Relaxed structures: F-43m ZnSe(111)B on P-3m1 La2O2S(0001)

4 cells of ZnSe(111)B on 4 of La2O2S(0001), with [1-10] along [11-20]; the film is strained by +1.3% and +1.3% in the plane and −0.7% along its normal. The learned potential PET-MAD placed the film on the substrate, for up to three pairs of terminations. DFT then relaxed up to 6 Å on each side of the interface, with the rest of the substrate held and the rest of the film rigid, and the same atoms of each slab alone.

The interface (24 La, 24 O, 12 S, 28 Se and 28 Zn atoms), relaxed in r2SCAN+rVV10:
116
Lattice="8.0848 0 0 -4.0424 7.0017 0 0 0 56" pbc="T T F"
O -0.005 2.33 7.338
O 4.037 2.33 7.338
O -2.026 5.831 7.338
O 2.016 5.831 7.338
La 2.015 1.164 7.906
La 6.057 1.164 7.906
La -0.006 4.665 7.906
La 4.036 4.665 7.906
S 4.037 0.001 9.874
S 8.08 0.001 9.874
S 2.016 3.501 9.874
S 6.059 3.501 9.874
La -0.007 2.331 11.831
La 4.035 2.331 11.831
La -2.028 5.832 11.831
La 2.014 5.832 11.831
O 2.021 1.167 12.463
O 6.064 1.167 12.463
O 0 4.668 12.463
O 4.042 4.668 12.463
O 0 2.334 14.243
O 4.042 2.334 14.243
O -2.021 5.835 14.243
O 2.021 5.835 14.243
La 2.021 1.167 14.878
La 6.064 1.167 14.878
La 0 4.668 14.878
La 4.042 4.668 14.878
S 0 0 16.819
S 4.042 0 16.819
S -2.021 3.501 16.819
S 2.021 3.501 16.819
La 0 2.334 18.76
La 4.042 2.334 18.76
La -2.021 5.835 18.76
La 2.021 5.835 18.76
O 2.021 1.167 19.395
O 6.064 1.167 19.395
O 0 4.668 19.395
O 4.042 4.668 19.395
O 0 2.334 21.175
O 4.042 2.334 21.175
O -2.021 5.835 21.175
O 2.021 5.835 21.175
La 2.016 1.17 21.809
La 6.068 1.17 21.809
La -0.001 4.663 21.809
La 4.042 4.668 21.817
S 4.043 0.001 23.727
S 2.03 3.506 23.761
S 6.056 3.506 23.761
S 4.043 6.993 23.761
La 0.002 2.335 25.743
La 4.044 2.256 25.682
La -1.951 5.875 25.68
La 1.955 5.875 25.679
O 2.053 1.151 26.187
O 6.035 1.15 26.187
O 0.002 4.704 26.186
O 4.045 4.669 26.344
Zn 4.042 4.674 28.202
Se -0.001 2.342 29.044
Se 4.042 2.372 29.138
Se -2.049 5.826 29.137
Se 2.049 5.826 29.136
Zn 4.048 0.004 29.929
Zn 0.005 0.124 30.006
Zn 1.923 3.446 30.006
Zn -1.92 3.45 30.007
Se -0.005 0.015 32.438
Se 4.037 0.012 32.372
Se -2.023 3.511 32.438
Se 2.014 3.512 32.438
Zn 2.017 1.178 33.198
Zn 6.06 1.178 33.198
Zn -0.004 4.679 33.198
Zn 4.039 4.679 33.198
Se 2.018 1.179 35.646
Se 6.06 1.179 35.646
Se -0.003 4.679 35.646
Se 4.039 4.679 35.646
Zn -0.004 2.345 36.435
Zn 4.039 2.345 36.435
Zn -2.025 5.846 36.435
Zn 2.017 5.846 36.435
Se -0.003 2.345 38.883
Se 4.039 2.345 38.883
Se -2.025 5.846 38.883
Se 2.018 5.846 38.883
Zn -0.004 0.011 39.672
Zn 4.039 0.011 39.672
Zn -2.025 3.512 39.672
Zn 2.017 3.512 39.672
Se -0.003 0.012 42.12
Se 4.039 0.012 42.12
Se -2.025 3.513 42.12
Se 2.018 3.513 42.12
Zn 2.017 1.178 42.909
Zn 6.06 1.178 42.909
Zn -0.004 4.679 42.909
Zn 4.039 4.679 42.909
Se 2.011 1.179 45.352
Se 6.059 1.179 45.353
Se -0.007 4.681 45.364
Se 4.035 4.686 45.352
Zn 4.036 2.349 46.103
Zn -0.007 2.337 46.183
Zn -2.036 5.854 46.184
Zn 2.023 5.855 46.182
Se -0.014 2.175 48.634
Se 4.029 2.35 48.593
Se -2.188 5.939 48.634
Se 2.158 5.938 48.633
Zn -1.893 3.6 48.697
Zn 1.865 3.598 48.696
Zn -0.016 6.856 48.698

The strained slab of F-43m ZnSe(111)B alone (28 Se and 28 Zn atoms), relaxed in r2SCAN+rVV10:
56
Lattice="8.0848 0 0 -4.0424 7.0017 0 0 0 33.6" pbc="T T F"
Zn 4.058 4.674 6.652
Se 0.005 2.348 7.267
Se 4.047 2.405 7.392
Se -2.069 5.82 7.392
Se 2.085 5.814 7.381
Zn 4.06 0.004 8.124
Zn 0.01 0.18 8.296
Zn -1.871 3.43 8.298
Zn 1.886 3.426 8.295
Se 4.045 0.012 10.586
Se 0.003 0.014 10.72
Se -2.016 3.512 10.722
Se 2.023 3.513 10.72
Zn 2.025 1.179 11.466
Zn 6.068 1.179 11.466
Zn 0.004 4.679 11.466
Zn 4.047 4.679 11.466
Se 2.026 1.179 13.914
Se 6.068 1.179 13.914
Se 0.005 4.68 13.914
Se 4.047 4.68 13.914
Zn 0.004 2.345 14.703
Zn 4.046 2.345 14.703
Zn -2.017 5.846 14.703
Zn 2.025 5.846 14.703
Se 0.005 2.346 17.151
Se 4.047 2.346 17.151
Se -2.017 5.847 17.151
Se 2.026 5.847 17.151
Zn 0.004 0.012 17.94
Zn 4.046 0.012 17.94
Zn -2.017 3.512 17.94
Zn 2.025 3.512 17.94
Se 0.005 0.012 20.388
Se 4.047 0.012 20.388
Se -2.017 3.513 20.388
Se 2.026 3.513 20.388
Zn 2.025 1.179 21.177
Zn 6.068 1.179 21.177
Zn 0.004 4.679 21.177
Zn 4.047 4.679 21.177
Se 2.019 1.179 23.621
Se 6.067 1.179 23.621
Se 0.001 4.681 23.632
Se 4.043 4.686 23.621
Zn 4.043 2.349 24.371
Zn 0.001 2.337 24.452
Zn -2.029 5.854 24.452
Zn 2.031 5.855 24.451
Se -0.007 2.176 26.903
Se 4.037 2.351 26.862
Se -2.18 5.94 26.903
Se 2.166 5.938 26.901
Zn -1.885 3.6 26.965
Zn 1.873 3.598 26.964
Zn -0.008 6.856 26.966

The interface (24 La, 24 O, 12 S, 28 Se and 28 Zn atoms), relaxed in r2SCAN+rVV10:
116
Lattice="8.0848 0 0 -4.0424 7.0017 0 0 0 60.48" pbc="T T F"
O -0.005 2.33 7.872
O 4.037 2.33 7.872
O -2.026 5.831 7.872
O 2.016 5.831 7.872
La 2.015 1.164 8.441
La 6.057 1.164 8.441
La -0.006 4.665 8.441
La 4.036 4.665 8.441
S 4.037 0.001 10.408
S 8.08 0.001 10.408
S 2.016 3.501 10.408
S 6.059 3.501 10.408
La -0.007 2.331 12.365
La 4.035 2.331 12.365
La -2.028 5.832 12.365
La 2.014 5.832 12.365
O 2.021 1.167 12.997
O 6.064 1.167 12.997
O 0 4.668 12.997
O 4.042 4.668 12.997
O 0 2.334 14.778
O 4.042 2.334 14.778
O -2.021 5.835 14.778
O 2.021 5.835 14.778
La 2.021 1.167 15.412
La 6.064 1.167 15.412
La 0 4.668 15.412
La 4.042 4.668 15.412
S 0 0 17.353
S 4.042 0 17.353
S -2.021 3.501 17.353
S 2.021 3.501 17.353
La 0 2.334 19.294
La 4.042 2.334 19.294
La -2.021 5.835 19.294
La 2.021 5.835 19.294
O 2.021 1.167 19.929
O 6.064 1.167 19.929
O 0 4.668 19.929
O 4.042 4.668 19.929
O 0 2.334 21.709
O 4.042 2.334 21.709
O -2.021 5.835 21.709
O 2.021 5.835 21.709
La 2.021 1.167 22.348
La 6.062 1.167 22.348
La -0.001 4.669 22.348
La 4.042 4.668 22.348
S 4.043 0.001 24.298
S 2.025 3.504 24.286
S 6.06 3.504 24.285
S 4.042 6.998 24.285
La 0.001 2.334 26.205
La 4.044 2.336 26.25
La -2.021 5.835 26.25
La 2.023 5.835 26.25
O 2 1.181 26.825
O 6.085 1.181 26.825
O 0 4.643 26.824
O 4.043 4.669 26.815
Se 4.04 2.419 29.56
Se -2.083 5.818 29.561
Se 2.084 5.815 29.564
Zn 2.449 0.936 30.487
Zn 5.635 0.937 30.483
Zn 4.043 4.683 30.498
Zn -0.001 5.178 30.483
Se 2.006 1.19 32.877
Se 6.083 1.189 32.874
Se 0.003 4.662 32.875
Se 4.046 4.68 32.937
Zn 4.043 0.015 33.68
Zn -2.031 3.521 33.672
Zn 2.034 3.523 33.671
Zn -4.042 7.001 33.672
Se 0.005 0.005 36.121
Se 4.047 0.005 36.121
Se -2.017 3.506 36.121
Se 2.026 3.506 36.121
Zn 0.005 2.338 36.91
Zn 4.047 2.338 36.91
Zn -2.016 5.839 36.91
Zn 2.026 5.839 36.91
Se 0.005 2.339 39.358
Se 4.047 2.339 39.358
Se -2.017 5.84 39.358
Se 2.026 5.84 39.358
Zn 2.026 1.171 40.147
Zn 6.068 1.171 40.147
Zn 0.005 4.672 40.147
Zn 4.047 4.672 40.147
Se 2.026 1.172 42.595
Se 6.068 1.172 42.595
Se 0.005 4.673 42.595
Se 4.047 4.673 42.595
Zn 0.005 0.004 43.384
Zn 4.047 0.004 43.384
Zn -2.016 3.505 43.384
Zn 2.026 3.505 43.384
Se 0.005 0.005 45.832
Se 4.047 0.005 45.832
Se -2.017 3.506 45.832
Se 2.026 3.506 45.832
Zn -0.006 2.334 46.614
Zn 4.053 2.336 46.581
Zn -2.014 5.842 46.568
Zn 2.025 5.847 46.577
Se 2.037 5.96 49.048
Se -0.089 2.286 49.149
Se 4.153 2.298 49.059
Se -2.009 5.845 49.112
Zn 2.05 1.26 49.345
Zn 3.975 4.639 49.265
Zn 0.092 4.652 49.347
Zn 6.067 1.179 50.451
Se 5.512 0.801 52.567

The strained slab of F-43m ZnSe(111)B alone (28 Se and 28 Zn atoms), relaxed in r2SCAN+rVV10:
56
Lattice="8.0848 0 0 -4.0424 7.0017 0 0 0 38.4" pbc="T T F"
Se 4.039 2.395 7.667
Se -2.064 5.824 7.667
Se 2.064 5.821 7.666
Zn 4.041 4.681 8.626
Zn 2.481 0.913 8.675
Zn 5.602 0.914 8.671
Zn -0.002 5.21 8.673
Se 6.082 1.183 11.048
Se 0.003 4.656 11.048
Se 2.008 1.183 11.051
Se 4.045 4.674 11.078
Zn 2.042 3.52 11.835
Zn 6.046 3.519 11.835
Zn 4.043 6.986 11.835
Zn 4.045 0.008 11.852
Se -2.014 3.499 14.289
Se 2.028 3.499 14.289
Se -4.035 7 14.289
Se 0.007 7 14.289
Zn 0.007 2.331 15.078
Zn 4.05 2.331 15.078
Zn -2.014 5.832 15.078
Zn 2.028 5.832 15.078
Se 0.007 2.332 17.526
Se 4.05 2.332 17.526
Se -2.014 5.833 17.526
Se 2.028 5.833 17.526
Zn 2.028 1.165 18.314
Zn 6.071 1.165 18.314
Zn 0.007 4.665 18.314
Zn 4.05 4.665 18.314
Se 2.028 1.165 20.762
Se 6.071 1.165 20.762
Se 0.007 4.666 20.762
Se 4.05 4.666 20.762
Zn -2.014 3.498 21.552
Zn 2.028 3.498 21.552
Zn -4.035 6.999 21.552
Zn 0.007 6.999 21.552
Se -2.014 3.499 23.999
Se 2.028 3.499 23.999
Se -4.035 7 23.999
Se 0.007 7 23.999
Zn 4.055 2.329 24.749
Zn -2.011 5.835 24.736
Zn 2.027 5.84 24.744
Zn -0.003 2.327 24.782
Se 4.155 2.292 27.226
Se 2.039 5.953 27.215
Se -0.087 2.279 27.316
Se -2.007 5.838 27.279
Zn 3.977 4.632 27.432
Zn 2.052 1.254 27.512
Zn 0.095 4.645 27.514
Zn 6.069 1.173 28.619
Se 5.515 0.794 30.734
